Relaxed structures: amorphous SiO2/HfO2 with an oxide layer of 75% Sr and 25% U

Each slab has the added oxide between SiO2 below and HfO2 above. Learned potentials melted, quenched and relaxed it. DFT then relaxed only its middle, for up to 12 steps.

A slab (Hf24O108Si24Sr6U2), relaxed in r2SCAN:
164
Lattice="10.5 0 0 0 10.5 0 0 0 30" pbc="T T F"
O 0.8 4.905 5.51
O 2.121 7.28 5.494
O 3.674 9.359 5.799
O 4.831 1.484 5.904
O 0.813 2.128 5.856
O 10.127 7.461 5.865
O 3.021 3.514 5.971
Si 0.868 6.426 6.078
O 6.137 9.443 6.135
Si 1.425 3.586 6.258
O 0.05 10.174 6.268
Si 4.831 10.38 6.378
Si 3.241 7.932 6.466
O 5.405 4.219 6.644
Si 4.372 2.923 6.659
O 4.287 6.705 6.65
Si 9.913 8.779 6.819
O 6.742 6.724 6.887
Si 0.687 0.964 7.005
O 8.355 8.876 7.049
Si 6.857 8.357 7.131
Si 5.452 5.758 7.257
O 2.126 0.716 7.748
O 1.055 6.288 7.696
O 1.073 3.748 7.834
O 2.691 8.242 7.983
O 4.603 10.493 7.97
O 10.264 1.556 8.229
O 4.023 2.496 8.202
O 0.096 8.623 8.281
Si 3.498 0.993 8.6
Si 1.317 7.613 8.586
O 6.269 8.581 8.616
O 5.309 5.519 8.864
Si 0.381 2.865 8.988
O 6.769 0.572 9.632
O 6.659 3.316 9.68
O 9.689 3.548 9.88
Si 6.409 9.497 9.947
O 1.598 2.726 10.074
Si 5.925 4.722 10.136
O 1.299 7.108 10.088
O 3.442 0.776 10.181
Si 6.808 1.928 10.507
O 6.994 5.775 10.743
O 5.04 9.313 10.82
O 7.591 8.995 10.923
O 2.404 9.129 11.043
O 10.253 8.984 11.148
O 4.861 4.286 11.301
Si 1.139 8.185 11.278
Si 3.661 10.118 11.31
O 8.2 2.012 11.416
Si 9.318 3.241 11.444
O 5.59 1.797 11.571
Si 1.693 3.245 11.618
O 1.757 4.851 11.85
Si 8.838 8.719 11.925
O 0.202 2.785 12.205
O 8.617 4.45 12.249
Si 7.729 5.848 12.209
O 8.787 7.096 12.238
O 3.043 2.648 12.299
Si 4.668 2.976 12.317
O 1.197 7.356 12.65
O 3.754 10.294 12.876
Si 1.585 5.832 13.145
Sr 4.872 7.831 13.129
O 6.63 6.037 13.341
O 8.864 9.549 13.277
Sr 7.394 0.972 13.834
O 5.303 3.012 13.768
O 0.302 5.383 14.017
O 2.936 6.011 14.007
O 6.29 9.428 14.387
Sr 9.926 7.899 14.877
Sr 2.697 0.055 15.146
O 9.263 2.172 15.176
Sr 5.902 4.724 15.273
O 1.735 8.417 15.314
O 4.531 7.85 15.506
O 8.578 4.949 15.71
O 1.328 3.283 15.765
U 10.269 4.158 15.76
Hf 2.773 6.867 15.944
O 7.709 7.745 16.142
U 6.171 8.931 16.299
O 8.101 0.204 16.439
O 0.465 0.441 16.428
Si 9.481 1.105 16.39
O 4.112 5.438 16.557
O 0.841 5.995 16.559
O 4.764 10.425 16.56
O 9.428 1.887 17.865
Sr 7.903 5.872 17.993
O 5.818 7.25 18.043
O 9.974 4.482 18.142
O 2.733 7.016 18.143
O 2.752 1.657 18.241
O 6.059 4.421 18.219
O 6.196 1.689 18.347
O 2.647 9.687 18.306
O 6.322 9.686 18.436
Hf 1.029 0.441 18.53
O 2.69 4.431 18.502
Hf 4.458 5.684 18.528
O 9.679 9.827 18.485
Hf 4.453 0.545 18.609
Hf 1.128 5.648 18.593
Hf 7.89 0.555 18.707
O 0.719 7.287 19.693
O 0.814 1.99 19.846
Hf 6.21 3.19 19.82
Hf 9.635 3.276 19.835
O 8.014 7.391 19.752
Hf 2.693 8.363 19.812
Hf 2.702 3.009 19.88
Hf 6.141 8.26 19.879
Hf 9.621 8.531 19.978
O 4.449 1.969 20.105
O 8.04 2.005 20.07
O 4.382 7.182 20.121
O 4.422 9.73 20.237
O 0.876 4.522 20.348
O 4.486 4.476 20.315
O 7.974 4.496 20.269
O 1.013 9.772 20.326
O 7.912 9.837 20.394
O 2.688 3.367 21.975
O 6.185 3.369 21.977
O 9.687 3.363 21.979
O 2.688 8.615 21.991
O 6.186 8.616 21.991
O 9.687 8.612 21.99
O 2.688 0.641 22.178
O 6.19 0.641 22.181
O 9.688 0.636 22.183
O 2.687 5.893 22.176
O 6.193 5.893 22.181
O 9.69 5.891 22.177
Hf 0.938 4.778 22.461
Hf 4.439 4.781 22.461
Hf 7.94 4.779 22.464
Hf 0.939 10.027 22.474
Hf 4.438 10.028 22.474
Hf 7.937 10.026 22.476
Hf 2.689 2.117 23.56
Hf 6.189 2.117 23.562
Hf 9.689 2.112 23.563
Hf 2.689 7.36 23.57
Hf 6.19 7.362 23.572
Hf 9.69 7.359 23.57
O 0.941 3.407 23.932
O 4.435 3.409 23.932
O 7.934 3.405 23.934
O 0.939 8.654 23.946
O 4.437 8.654 23.946
O 7.934 8.653 23.948
O 0.939 0.969 23.993
O 4.439 0.97 23.991
O 7.939 0.967 23.996
O 0.938 6.213 23.992
O 4.438 6.214 23.99
O 7.944 6.213 23.995

A slab (Hf24O108Si24Sr6U2), relaxed in r2SCAN:
164
Lattice="10.5 0 0 0 10.5 0 0 0 29" pbc="T T F"
O 8.537 1.519 5.043
O 7.318 6.586 5.145
O 7.627 9.33 5.08
O 8.149 4.062 5.318
O 9.685 7.836 5.275
O 0.241 3.421 5.386
O 1.026 5.926 5.549
Si 9.214 2.897 5.702
O 5.529 4.662 5.69
Si 8.112 7.9 5.71
Si 7.677 0.293 5.774
O 2.837 4.144 5.937
Si 7.079 5.138 5.88
Si 0.442 7.311 6.128
O 6.146 0.677 6.207
Si 1.261 4.443 6.187
O 1.574 8.473 6.394
Si 4.309 4.074 6.616
O 4.557 2.524 6.928
O 8.451 0.153 7.192
O 9.367 2.627 7.3
O 7.882 7.853 7.33
Si 5.653 1.527 7.527
O 7.405 5.312 7.471
O 10.353 6.924 7.579
O 3.285 7.091 7.692
O 0.984 4.418 7.807
Si 2.449 8.462 7.777
Si 8.473 1.536 8.06
O 7.002 2.208 8.13
O 4.376 4.827 8.05
O 3.362 9.729 8.125
Si 7.291 6.694 8.32
O 5.745 7.101 8.468
Si 4.351 6.326 8.626
O 5.272 0.648 8.804
Si 10.457 7.64 9.042
O 1.433 8.315 9.051
Si 0.741 4.907 9.39
Si 4.157 10.203 9.449
O 9.043 1.072 9.504
O 9.388 8.777 9.459
O 10.371 6.219 9.823
O 7.758 6.521 9.842
O 4.359 6.022 10.202
O 4.757 8.961 10.249
O 0.083 3.668 10.269
O 2.07 5.264 10.261
O 3.251 0.579 10.421
Si 9.219 10.135 10.377
O 0.197 10.21 11.081
Si 3.154 5.954 11.259
Si 7.086 6.153 11.301
O 2.353 2.72 11.369
O 6.594 4.637 11.386
O 8.074 10.186 11.463
Sr 8.066 2.755 11.617
Si 0.853 3.215 11.648
Si 4.684 8.254 11.72
Si 3.114 1.349 11.824
O 5.993 7.279 11.807
O 3.209 7.487 11.799
O 10.44 2.013 12.283
O 8.322 6.407 12.368
Si 0.449 0.394 12.524
O 4.482 1.584 12.636
O 3.331 5.064 12.617
O 2.057 0.531 12.756
O 0.847 4.377 12.774
O 4.756 9.311 12.899
Sr 8.238 8.854 13.502
Sr 5.415 3.832 13.623
Si 2.179 4.57 13.736
O 7.981 4.141 13.753
O 10.185 10.374 13.788
Si 8.279 5.706 13.887
Hf 4.831 0.263 14.269
O 2.653 3.219 14.437
O 9.596 6.265 14.629
O 7.123 6.651 14.631
O 1.901 5.632 14.897
O 5.908 1.851 14.999
O 6.588 9.921 14.966
Sr 0.477 1.92 15.378
O 3.301 0.259 15.509
O 5.158 5.142 15.619
Hf 0.347 6.005 16.144
O 4.2 7.793 16.127
O 8.954 0.701 16.172
O 0.827 7.914 16.445
U 7.104 0.837 16.523
U 5.953 6.692 16.47
O 10.171 4.072 16.594
Sr 3.25 4.139 16.774
O 5.453 0.175 17.28
Hf 3.261 0.601 17.447
Hf 2.647 7.869 17.362
O 1.614 1.903 17.501
O 2.001 5.939 17.623
O 6.747 8.283 17.562
O 4.295 2.304 17.798
O 7.083 2.522 17.849
O 7.445 5.598 17.776
O 1.646 9.706 17.925
O 4.932 6.027 18.127
O 10.038 6.188 18.211
Sr 9.712 9.017 18.162
Hf 9.114 4.383 18.317
O 3.954 9.434 18.642
O 7.716 0.058 18.765
O 9.476 2.339 18.885
Hf 5.949 9.461 19.147
Hf 0.972 2.28 19.395
O 2.529 3.744 19.421
O 2.628 7.552 19.443
Hf 1.177 6.071 19.543
Hf 6.37 5.697 19.553
O 2.819 0.988 19.72
Hf 7.61 2.04 19.677
Hf 4.086 2.584 19.691
O 7.79 4.134 19.871
Hf 2.108 9.527 19.865
O 0.114 4.28 19.983
O 0.378 0.429 20.119
O 5.604 0.904 20.081
O 5.831 7.66 20.1
O 0.261 7.817 20.136
O 5.244 4.162 20.156
O 6.739 2.423 21.74
O 6.737 5.927 21.743
O 6.737 9.434 21.739
O 1.491 2.418 21.761
O 1.49 5.923 21.764
O 1.491 9.425 21.762
O 4.21 2.425 21.944
O 9.464 2.42 21.948
O 4.207 5.927 21.94
O 4.208 9.426 21.942
O 9.464 9.423 21.946
O 9.464 5.924 21.951
Hf 0.082 0.672 22.243
Hf 5.327 0.676 22.223
Hf 0.079 4.172 22.245
Hf 5.326 4.176 22.224
Hf 0.08 7.674 22.245
Hf 5.325 7.678 22.221
Hf 2.746 2.422 23.343
Hf 7.987 2.421 23.329
Hf 2.746 5.924 23.343
Hf 7.987 5.925 23.33
Hf 2.746 9.424 23.344
Hf 7.987 9.425 23.328
O 1.451 0.676 23.72
O 6.695 0.681 23.699
O 1.449 4.173 23.72
O 6.694 4.178 23.697
O 1.45 7.675 23.72
O 6.695 7.683 23.693
O 3.895 0.673 23.76
O 9.137 0.671 23.762
O 3.893 4.176 23.758
O 9.133 4.171 23.761
O 3.894 7.674 23.759
O 9.134 7.675 23.763

A slab (Hf24O108Si24Sr6U2), relaxed in r2SCAN:
164
Lattice="10.5 0 0 0 10.5 0 0 0 29" pbc="T T F"
O 0.289 7.352 5.115
O 8.168 8.371 5.114
O 5.524 9.154 5.245
O 7.539 0.433 5.274
O 8.546 5.795 5.323
O 2.95 8.216 5.32
O 7.878 3.098 5.649
Si 9.219 7.242 5.648
Si 7.068 9.426 5.715
O 3.415 0.221 5.976
O 9.895 1.526 6.042
O 10.325 4.081 6.02
Si 1.636 7.568 6.041
Si 4.06 9.236 5.974
Si 8.732 4.411 6.142
Si 8.265 1.59 6.151
O 1.94 2.366 6.169
Si 0.412 2.685 6.585
O 2.099 6.208 6.814
Si 2.875 1.327 7.019
O 1.203 8.597 7.231
O 9.375 7.399 7.265
O 7.112 9.356 7.347
O 4.313 8.902 7.526
O 7.849 1.303 7.729
O 4.19 2.051 7.665
O 8.316 4.594 7.686
Si 10.303 8.498 8.029
O 9.588 9.929 7.979
O 1.874 0.763 8.209
O 0.317 2.795 8.214
O 5.764 4.244 8.214
O 3.12 4.274 8.239
Si 2.657 5.803 8.289
Si 8.041 10.284 8.315
Si 4.426 3.384 8.568
O 3.954 6.67 8.745
Si 7.279 4.234 8.915
Si 4.185 8.266 8.973
Si 0.956 1.699 9.218
O 1.517 6.012 9.441
O 10.392 8.06 9.616
O 7.925 2.958 9.723
O 2.897 8.839 9.74
O 5.469 8.747 9.812
O 7.679 10.052 9.845
O 10.073 1.18 9.943
O 4.478 2.962 10.088
O 6.991 5.247 10.189
O 1.868 2.211 10.442
Si 0.691 6.9 10.504
Si 9.064 2.283 10.713
Si 6.277 9.811 10.715
O 5.7 0.815 10.935
O 10.01 3.484 11.291
Si 2.608 9.018 11.332
Si 4.97 2.212 11.405
O 10.126 6.052 11.367
O 1.692 10.355 11.461
O 1.546 7.763 11.603
O 8.444 1.342 11.829
Si 6.723 4.942 11.775
Sr 9.522 9.704 11.762
Si 2.033 1.449 11.897
O 6.924 8.994 11.941
O 5.861 3.486 12.078
O 3.655 1.707 12.236
O 3.918 9.168 12.204
Si 9.733 4.745 12.299
O 8.104 4.547 12.514
O 6.288 6.337 12.505
O 1.07 1.68 13.098
Si 6.856 7.842 13.138
O 5.901 0.503 13.686
O 8.366 7.808 13.688
Sr 7.677 2.257 13.834
O 10.27 4.816 13.789
O 5.726 8.229 14.229
U 4.337 10.189 14.256
O 2.63 9.594 14.644
O 3.435 1.929 15.076
O 9.506 2.298 15.323
Sr 1.068 1.077 15.418
O 6.109 2.665 15.469
Sr 6.098 6.329 15.748
Sr 10.334 7.359 15.749
Hf 9.832 4.149 15.788
O 4.73 0.053 16.224
O 8.243 5.261 16.195
O 0.978 5.127 16.312
O 4.582 4.612 16.395
U 4.587 2.559 16.551
O 0.202 9.456 16.797
Sr 8.11 10.447 17.756
O 9.805 3.824 17.907
O 2.842 1.085 17.994
O 5.921 1.334 18.025
O 6.162 8.991 17.97
O 10.2 1.153 18.107
O 2.979 3.653 18.059
O 6.329 3.821 18.149
O 6.328 6.316 18.148
O 9.89 6.425 18.104
O 2.908 9.027 18.134
O 2.899 6.239 18.229
Hf 1.19 5.017 18.351
Hf 8.079 5.023 18.396
Hf 1.202 10.231 18.384
Hf 4.597 10.157 18.422
Hf 4.596 5.008 18.592
O 8.273 8.724 19.475
Hf 9.862 2.361 19.633
Hf 6.419 7.767 19.602
Hf 2.843 2.326 19.701
Hf 6.407 2.401 19.715
Hf 2.87 7.651 19.678
O 0.949 8.752 19.709
O 1.101 3.507 19.756
O 8.165 3.58 19.821
Hf 9.82 7.549 19.762
O 8.067 1.089 20.043
O 4.592 3.514 19.978
O 4.631 8.762 19.968
O 4.546 0.949 20.126
O 1.12 6.221 20.113
O 8.1 6.229 20.105
O 1.205 0.963 20.159
O 4.615 6.281 20.154
O 2.861 2.143 21.801
O 6.358 2.14 21.8
O 9.861 2.138 21.799
O 2.854 7.391 21.795
O 6.36 7.388 21.797
O 9.863 7.388 21.797
O 2.859 4.865 21.991
O 6.361 4.863 21.991
O 9.86 4.86 21.987
O 2.861 10.117 21.992
O 6.36 10.113 21.989
O 9.86 10.112 21.988
Hf 1.111 0.733 22.282
Hf 4.611 0.733 22.284
Hf 8.111 0.73 22.282
Hf 1.109 5.982 22.279
Hf 4.61 5.98 22.279
Hf 8.112 5.98 22.28
Hf 2.859 3.397 23.384
Hf 6.36 3.395 23.383
Hf 9.86 3.396 23.382
Hf 2.858 8.645 23.38
Hf 6.359 8.646 23.379
Hf 9.86 8.645 23.38
O 4.606 7.355 23.747
O 8.112 7.354 23.75
O 1.11 2.105 23.755
O 4.611 2.106 23.756
O 8.11 2.104 23.751
O 1.108 4.547 23.809
O 4.609 4.547 23.809
O 8.111 4.546 23.81
O 1.109 7.354 23.753
O 1.109 9.796 23.809
O 4.61 9.795 23.809
O 8.109 9.795 23.808

A slab (Hf24O108Si24Sr6U2), relaxed in r2SCAN:
164
Lattice="10.5 0 0 0 10.5 0 0 0 30" pbc="T T F"
O 8.62 4.161 5.447
O 5.714 4.137 5.639
O 0.747 5.16 5.605
O 2.702 7.331 5.732
O 5.277 7.773 5.918
O 3.892 2.138 6.067
Si 7.195 4.681 6.117
O 7.341 6.293 6.056
O 3.81 9.864 6.244
Si 10.064 4.243 6.266
Si 2.022 5.938 6.322
O 3.202 4.806 6.355
Si 4.367 3.67 6.489
Si 3.845 8.242 6.486
O 0.061 2.708 6.615
O 7.486 8.92 6.705
Si 6.628 7.547 6.772
O 9.301 0.423 6.885
Si 3.911 0.792 7.025
Si 8.727 9.537 7.536
O 9.757 8.275 7.618
Si 9.943 1.676 7.74
O 7.202 4.192 7.655
O 9.688 4.899 7.718
O 1.394 6.51 7.704
O 2.667 0.768 8.035
O 5.21 1.019 8.021
O 4.679 3.568 8.079
O 3.847 7.892 8.09
O 6.277 7.185 8.339
Si 0.535 7.675 8.425
Si 8.517 4.153 8.575
O 8.979 2.593 8.691
O 1.433 8.998 8.668
O 0.371 0.977 8.871
Si 5.148 2.332 9.007
O 8.257 10.079 8.986
Si 1.675 0.043 9.072
Si 4.896 7.31 9.197
O 6.524 2.797 9.763
O 4.285 5.91 9.785
O 0.005 7.036 9.802
O 8.379 5.049 9.873
O 4.13 2.048 10.245
O 4.927 8.327 10.456
Si 8.415 10.121 10.627
O 2.149 10.355 10.611
O 1.889 5.586 11.112
O 7.647 0.956 11.182
Si 3.53 5.579 11.182
Si 0.625 6.626 11.217
O 7.813 8.739 11.189
Si 7.052 2.435 11.257
O 9.899 10.302 11.251
Si 8.435 5.185 11.461
Si 4.224 2.526 11.811
O 3.842 4.132 11.778
O 8.015 3.636 11.912
O 9.962 5.676 11.935
O 1.238 7.987 11.857
O 7.358 6.263 11.953
Si 4.606 8.16 12.05
Si 1.949 9.472 11.966
O 5.787 2.404 12.262
O 3.972 6.681 12.271
O 10.467 2.167 12.48
Si 7.481 7.832 12.523
O 3.476 9.223 12.554
Si 10.247 0.595 12.693
O 3.242 1.872 12.846
O 5.938 8.328 12.903
O 1.193 10.334 13.093
Sr 1.57 3.581 13.262
O 9.161 0.383 13.827
O 8.419 7.915 13.751
Sr 8.618 2.666 14.309
Sr 3.537 0.533 14.858
O 6.758 1.235 15.14
O 0.427 3.09 15.349
Sr 7.998 9.513 15.429
O 0.013 8.609 15.573
O 4.234 2.832 15.699
O 7.042 3.827 15.903
O 2.621 6.521 16.038
O 5.911 7.829 16.079
U 5.954 2.303 16.602
U 0.844 7.506 16.738
O 2.627 9.025 16.756
O 2.308 1.124 16.878
Hf 0.598 2.009 16.928
Hf 4.203 7.713 16.869
O 9.687 0.664 17.047
O 5.153 0.407 17.146
O 9.498 6.347 17.122
Sr 6.907 5.836 17.245
Sr 3.038 4.472 17.463
O 4.478 6.316 18.216
O 7.311 1.518 18.312
O 5.006 3.335 18.292
O 0.674 3.575 18.317
O 1.264 6.388 18.36
O 0.65 8.96 18.473
Hf 2.655 10.267 18.483
O 8.184 4.197 18.578
O 4.441 8.874 18.649
O 7.87 9.339 18.674
Hf 9.864 5.182 18.76
Hf 9.62 10.457 18.942
Hf 5.979 0.02 19.04
O 1.073 0.982 19.104
O 4 0.905 19.449
O 6.559 6.696 19.771
Hf 7.747 2.791 20.009
O 9.653 6.76 20.007
O 9.403 1.556 20.137
Hf 4.655 7.427 20.072
Hf 0.787 2.637 20.216
Hf 4.581 2.71 20.172
Hf 1.145 7.772 20.212
Hf 7.97 7.969 20.224
O 2.658 3.487 20.432
O 2.809 6.723 20.441
O 6.218 1.415 20.493
O 2.404 9.347 20.457
O 9.831 4.044 20.605
O 6.137 9.113 20.638
O 6.165 3.964 20.679
O 9.706 9.26 20.661
O 0.93 2.789 22.267
O 4.429 2.794 22.265
O 7.937 2.789 22.267
O 0.934 8.038 22.275
O 4.433 8.043 22.273
O 7.942 8.037 22.276
O 0.929 0.066 22.47
O 4.431 0.068 22.465
O 7.934 0.064 22.469
O 0.932 5.317 22.468
O 4.434 5.321 22.46
O 7.934 5.317 22.465
Hf 2.683 4.206 22.749
Hf 6.182 4.207 22.748
Hf 9.683 4.204 22.753
Hf 2.68 9.454 22.757
Hf 6.181 9.455 22.757
Hf 9.683 9.452 22.761
Hf 4.43 1.544 23.849
Hf 0.93 1.543 23.855
Hf 7.932 1.541 23.853
Hf 0.933 6.789 23.859
Hf 4.435 6.79 23.855
Hf 7.936 6.788 23.858
O 2.68 2.839 24.224
O 6.179 2.838 24.219
O 9.681 2.837 24.229
O 2.682 8.086 24.231
O 6.184 8.086 24.229
O 9.686 8.085 24.238
O 2.681 0.398 24.279
O 6.179 0.398 24.277
O 9.68 0.396 24.283
O 2.687 5.644 24.277
O 6.183 5.644 24.276
O 9.682 5.642 24.281

A slab (Hf24O108Si24Sr6U2), relaxed in r2SCAN:
164
Lattice="10.5 0 0 0 10.5 0 0 0 29" pbc="T T F"
O 6.755 5.609 5.139
O 3.919 6.022 5.129
O 9.316 6.219 5.146
O 10.026 8.776 5.145
O 8.464 3.611 5.313
O 1.366 6.71 5.312
O 8.96 0.891 5.528
Si 8.218 5.173 5.712
Si 10.4 7.28 5.713
O 2.693 2.35 5.826
Si 5.292 5.45 5.812
O 5.055 3.831 5.88
O 0.951 0.298 5.993
Si 9.948 10.167 5.996
Si 8.991 2.382 6.232
Si 2.692 6.386 6.163
O 4.995 1.237 6.52
Si 4.161 2.634 6.498
O 0.071 2.704 6.505
Si 1.38 1.749 6.591
O 3.12 7.67 7.057
O 5.299 9.043 7.132
O 5.401 6.365 7.179
O 2.547 5.173 7.256
O 8.339 5.241 7.331
O 10.437 7.407 7.344
O 9.418 9.768 7.494
Si 5.199 0.071 7.646
O 8.08 2.36 7.586
Si 4.609 7.704 7.714
O 3.86 3.095 8.02
O 1.715 1.569 8.155
Si 9.597 8.398 8.344
O 6.625 0.3 8.354
O 3.906 0.121 8.625
Si 3.162 4.442 8.584
O 8.208 7.57 8.613
Si 7.439 1.591 8.791
Si 8.342 5.941 8.772
O 4.507 7.902 9.291
Si 2.618 0.837 9.353
O 4.468 5.066 9.351
O 9.627 5.421 9.554
O 7.004 5.535 9.584
O 2.079 4.18 9.726
O 10.291 8.454 9.748
O 1.788 10.066 9.944
O 7.513 2.332 10.134
Si 5.654 5.276 10.434
O 2.522 6.571 10.469
O 3.068 1.692 10.659
Si 3.882 7.406 10.708
Si 2.134 5.094 11.108
Si 9.643 5.464 11.179
O 5.17 6.578 11.32
Si 9.67 8.506 11.283
O 6.027 4.034 11.409
O 8.609 9.647 11.384
Si 1.93 9.481 11.457
Si 7.431 3.206 11.645
O 0.61 5.097 11.611
O 3.365 8.664 11.598
O 9.169 6.947 11.678
O 8.555 4.41 11.755
O 0.686 8.573 12.002
O 3.17 4.812 12.261
Si 3.006 1.486 12.357
O 1.961 0.195 12.492
O 7.606 2.159 12.753
O 4.428 1.033 12.951
Sr 6.859 10.414 13.022
O 2.212 2.603 13.188
Sr 7.58 6.262 13.924
O 8.013 8.556 13.962
O 0.984 5.295 14.138
Hf 2.889 4.352 14.316
Sr 1.534 7.77 14.378
O 3.702 6.248 14.813
Sr 0.472 1.479 14.872
O 4.287 3.105 15.031
O 10.401 9.499 14.967
O 6.295 1.26 15.19
Si 9.032 8.656 15.23
O 4.755 9.259 15.21
O 2.642 0.488 15.3
U 4.463 1.031 15.356
O 9.459 7.013 15.368
O 9.277 3.72 15.464
O 1.683 3.517 15.884
U 0.036 5.073 15.969
O 6.515 6.526 15.999
Hf 4.743 7.488 16.044
O 1.414 6.331 16.362
O 8.214 9.298 16.47
Sr 7.353 2.919 17.346
O 3.682 1.541 17.494
O 3.404 7.739 17.553
Sr 2.109 9.94 17.633
O 0.749 1.487 17.731
O 6.224 0.833 17.886
O 5.928 4.704 17.935
O 5.85 8.145 17.854
O 0.745 4.596 18.048
O 3.243 4.755 18.005
O 8.747 5.2 17.971
Hf 7.076 6.346 18.013
O 0.746 8.046 18.045
Hf 2.239 2.969 18.061
Hf 7.278 9.648 18.204
Hf 2.012 6.401 18.422
O 8.268 7.785 18.89
O 8.974 10.239 19.068
O 8.911 2.751 19.214
Hf 4.835 1.187 19.387
O 3.688 9.942 19.405
Hf 10.233 1.24 19.474
Hf 9.899 4.459 19.521
Hf 4.702 4.577 19.502
Hf 4.605 8.186 19.534
Hf 10.056 8.376 19.521
O 3.514 2.809 19.637
O 6.001 2.899 19.948
O 0.892 2.981 19.947
O 6.062 6.388 19.89
O 3.428 6.52 19.861
O 0.519 6.385 19.956
O 6.155 9.788 19.988
O 0.821 9.991 19.981
O 4.887 1.166 21.612
O 10.138 1.171 21.61
O 4.891 4.667 21.612
O 10.141 4.672 21.611
O 4.893 8.172 21.615
O 10.145 8.164 21.613
O 2.162 1.165 21.805
O 7.412 1.167 21.809
O 2.166 4.667 21.808
O 7.416 4.668 21.806
O 2.171 8.166 21.806
O 7.418 8.165 21.808
Hf 1.048 2.917 22.093
Hf 6.298 2.917 22.096
Hf 1.05 6.417 22.096
Hf 6.302 6.416 22.096
Hf 1.051 9.914 22.092
Hf 6.299 9.915 22.097
Hf 3.634 1.165 23.195
Hf 8.883 1.167 23.194
Hf 3.634 4.664 23.196
Hf 8.885 4.667 23.195
Hf 3.637 8.165 23.197
Hf 8.887 8.165 23.196
O 2.485 2.914 23.622
O 4.925 2.916 23.564
O 7.735 2.918 23.623
O 10.175 2.919 23.562
O 2.487 6.416 23.626
O 4.928 6.414 23.565
O 7.738 6.416 23.625
O 10.179 6.416 23.568
O 2.486 9.914 23.622
O 4.928 9.917 23.57
O 7.737 9.915 23.623
O 10.177 9.918 23.56

A slab (Hf24O108Si24Sr6U2), relaxed in r2SCAN:
164
Lattice="10.5 0 0 0 10.5 0 0 0 29" pbc="T T F"
O 10.09 9.16 5.116
O 9.346 1.275 5.2
O 10.116 6.56 5.185
O 9.196 4.045 5.332
O 2.081 8.043 5.425
Si 0.441 7.893 5.697
O 7.469 5.895 5.866
Si 9.2 10.285 5.892
Si 9.087 5.543 5.977
O 4.703 9.292 6.016
O 7.614 9.796 5.988
Si 9.341 2.633 6.121
O 5.853 1.203 6.182
O 4.55 5.86 6.172
Si 3.198 8.731 6.497
Si 6.062 10.117 6.527
O 5.995 3.833 6.643
Si 6.083 5.442 6.639
O 0.166 2.857 7.023
Si 6.465 2.39 7.125
O 8.076 2.392 7.1
O 2.293 9.936 7.092
O 0.282 7.858 7.339
O 10.027 10.475 7.297
O 1.754 5.787 7.44
Si 3.392 6.002 7.374
O 9.614 5.577 7.553
O 3.493 7.612 7.65
Si 1.002 10.329 7.991
O 6.267 6.156 8.082
Si 0.398 6.431 8.149
O 6.15 9.936 8.144
O 3.85 4.76 8.343
O 1.461 1.271 8.573
O 6.029 2.026 8.643
Si 0.568 2.601 8.565
O 1.464 3.781 9.173
Si 6.258 0.582 9.348
O 1 9.45 9.394
O 9.729 2.389 9.477
Si 7 6.401 9.498
Si 2.999 4.107 9.575
O 8.091 7.652 9.642
O 0.156 6.523 9.712
O 7.771 0.536 9.935
O 3.712 2.791 10.145
O 8.136 5.362 10.133
Si 9.177 6.641 10.401
O 5.096 0.533 10.508
Si 9.033 1.374 10.546
O 5.758 6.516 10.521
O 2.877 5.284 10.666
O 2.485 0.525 10.926
Si 1.131 10.078 10.918
O 10.213 0.404 11.089
Si 3.81 1.452 11.069
O 8.421 2.159 11.829
O 9.573 6.944 11.918
Si 5.394 6.431 12.076
Si 3.189 5.601 12.21
O 3.882 7.141 12.234
O 1.301 9.179 12.225
O 4.734 4.968 12.534
O 3.896 1.812 12.633
O 6.589 7.012 12.932
O 9.94 3.977 12.951
O 1.948 5.145 13.076
Si 9.075 2.617 13.252
Sr 3.552 9.477 13.333
Hf 10.389 5.877 13.351
O 10.136 1.55 13.848
Sr 1.707 2.798 14.016
Sr 10.169 9.603 14.19
O 7.912 2.758 14.396
Sr 5.357 2.87 14.418
O 8.658 6.17 14.423
Si 7.394 7.192 14.365
O 7.822 8.713 14.565
O 0.842 6.984 14.681
O 4.814 0.526 15.125
O 3.729 7.454 15.15
O 2.183 9.844 15.346
O 6.28 6.751 15.484
O 10.488 3.716 15.641
O 4.241 4.857 15.592
Si 4.726 6.385 15.858
Hf 1.958 7.939 16.137
O 3.092 2.563 16.229
O 9.885 0.624 16.44
U 9.166 2.495 16.393
Sr 6.688 9.85 16.38
Hf 3.459 0.509 16.531
O 10.404 8.485 16.466
Sr 9.862 6.051 16.642
O 8.313 4.175 17.161
O 7.662 1.518 17.299
O 4.394 9.323 17.291
O 1.785 6.274 17.494
O 4.607 6.497 17.474
U 3.086 4.171 17.701
O 1.514 0.841 17.919
O 4.834 1.118 18.033
O 1.267 3.678 17.974
O 1.867 8.775 18.038
Hf 0.077 9.742 17.989
O 4.936 3.998 18.275
O 8.239 6.487 18.317
O 8.416 9.655 18.485
O 9.6 2.649 18.853
Hf 8.32 4.508 19.186
Hf 4.674 9.654 19.216
Hf 8.224 1.139 19.328
Hf 1.151 2.01 19.394
Hf 4.992 6.505 19.402
Hf 1.729 7.205 19.358
O 10.344 8.115 19.441
O 6.209 8.176 19.433
O 3.053 2.848 19.468
Hf 5.065 2.257 19.573
O 7.031 2.856 19.587
Hf 8.299 7.888 19.581
O 3.556 8.015 19.724
O 3.113 5.543 19.775
O 6.381 0.35 19.941
O 10.189 0.44 19.883
O 9.998 5.257 19.949
O 3.268 0.3 20.017
O 6.623 5.447 19.991
O 1.366 1.541 21.549
O 1.361 6.789 21.546
O 4.877 6.786 21.548
O 8.366 6.791 21.549
O 4.878 1.536 21.553
O 8.378 1.54 21.55
O 1.367 4.265 21.739
O 4.87 4.26 21.737
O 8.367 4.264 21.741
O 1.372 9.515 21.735
O 4.875 9.513 21.741
O 8.373 9.514 21.746
Hf 3.123 0.132 22.032
Hf 6.625 0.131 22.035
Hf 10.123 0.136 22.033
Hf 3.118 5.379 22.027
Hf 6.619 5.383 22.032
Hf 10.116 5.383 22.03
Hf 1.367 2.799 23.131
Hf 4.871 2.798 23.132
Hf 8.37 2.798 23.132
Hf 1.369 8.049 23.126
Hf 4.872 8.045 23.129
Hf 8.371 8.046 23.133
O 3.12 1.507 23.5
O 6.626 1.508 23.504
O 10.123 1.507 23.506
O 3.119 6.756 23.491
O 6.62 6.756 23.505
O 10.116 6.757 23.501
O 3.119 3.947 23.557
O 6.616 3.949 23.561
O 10.117 3.95 23.559
O 3.12 9.196 23.557
O 6.62 9.198 23.563
O 10.125 9.199 23.559
